Relaxed structures: β-Al0.5Ga1.5O3/β-Al1.5In0.25Ga0.25O3 on β-Al1.25In0.5Ga0.25O3(−201)

Each layer is strained to the substrate's lattice, and an alloy is one ordered cell. In a superlattice, the layers' middles were held while the interfaces relaxed.

A superlattice of the two layers (Al24Ga21In3O72), relaxed in r2SCAN:
120
Lattice="14.911 0 0 0 3.052 0 5.8704 0 27.3862" pbc="T T T"
Al 5.095 0 0.01
O 3.358 0 0.935
O 5.784 1.526 0.934
O 13.218 0 0.977
O 10.742 1.526 0.974
O 8.353 0 1.183
O 0.921 1.526 1.193
Ga 14.919 0 1.71
Ga 7.463 1.526 1.719
Ga 3.458 0 2.805
Ga 10.905 1.526 2.846
O 10.022 0 3.413
O 2.593 1.526 3.388
O 5.147 0 3.568
O 14.946 0 3.592
O 7.623 1.526 3.592
O 12.576 1.526 3.64
Ga 5.856 1.526 4.548
Al 8.574 0 4.598
Al 13.257 0 4.56
Ga 1.052 1.526 4.609
O 9.249 1.526 5.532
O 1.757 0 5.59
O 6.886 0 5.569
O 14.204 1.526 5.585
O 11.811 0 5.76
O 4.333 1.526 5.793
Ga 3.442 0 6.328
Ga 10.924 1.526 6.309
Ga 6.941 0 7.436
Ga 14.371 1.526 7.456
O 13.483 0 8.004
O 6.051 1.526 7.972
O 3.498 0 8.195
O 8.626 0 8.174
O 11.091 1.526 8.18
O 16.046 1.526 8.232
Al 12.008 0 9.162
Al 16.721 0 9.166
Ga 4.52 1.526 9.167
Ga 9.331 1.526 9.155
O 2.775 1.526 10.133
O 12.672 1.526 10.09
O 5.204 0 10.209
O 10.325 0 10.155
O 15.282 0 10.374
O 7.772 1.526 10.361
Ga 14.339 1.526 10.826
Ga 6.907 0 10.941
Ga 10.313 0 12.021
Ga 3.159 1.526 11.962
O 17.218 0 12.518
O 9.428 1.526 12.551
O 14.321 1.526 12.685
O 7.084 0 12.806
O 11.95 0 12.818
O 4.774 1.526 12.851
In 15.454 0 13.706
Al 5.441 0 13.782
Al 8.045 1.526 13.791
Ga 12.611 1.526 13.817
O 8.733 0 14.724
O 6.404 1.526 14.772
O 13.563 0 14.861
O 16.24 1.526 14.864
O 3.98 0 14.981
O 11.074 1.526 15.016
Ga 17.946 1.526 15.421
Al 10.317 0 15.517
Al 6.602 1.526 16.564
Al 13.728 0 16.651
O 5.823 0 17.047
O 12.929 1.526 17.109
O 10.515 0 17.306
O 17.744 1.526 17.275
O 15.318 0 17.42
O 8.173 1.526 17.385
In 3.995 0 18.262
Al 8.89 0 18.307
Al 11.504 1.526 18.301
Al 16.029 1.526 18.327
O 12.205 0 19.24
O 9.865 1.526 19.285
O 16.962 0 19.356
O 4.806 1.526 19.391
O 7.45 0 19.526
O 14.582 1.526 19.531
Al 13.807 0 20.023
Ga 6.512 1.526 19.963
Al 17.17 0 21.148
Al 10.063 1.526 21.08
O 9.286 0 21.577
O 16.391 1.526 21.645
O 13.977 0 21.828
O 6.293 1.526 21.815
O 18.766 0 21.939
O 11.628 1.526 21.921
In 7.486 0 22.825
Al 12.352 0 22.827
Al 19.481 1.526 22.849
Al 14.964 1.526 22.865
O 15.676 0 23.76
O 5.54 0 23.902
O 13.304 1.526 23.868
O 10.904 0 24.019
O 8.308 1.526 23.968
O 18.061 1.526 24.088
Al 17.263 0 24.548
Ga 10.027 1.526 24.558
Al 5.819 0 25.689
Al 13.314 1.526 25.688
O 12.487 0 26.193
O 19.952 1.526 26.2
O 7.46 0 26.438
O 17.322 0 26.353
O 9.995 1.526 26.425
O 14.921 1.526 26.443
Al 8.221 1.526 27.321
Al 15.651 0 27.351
Ga 18.37 1.526 27.377
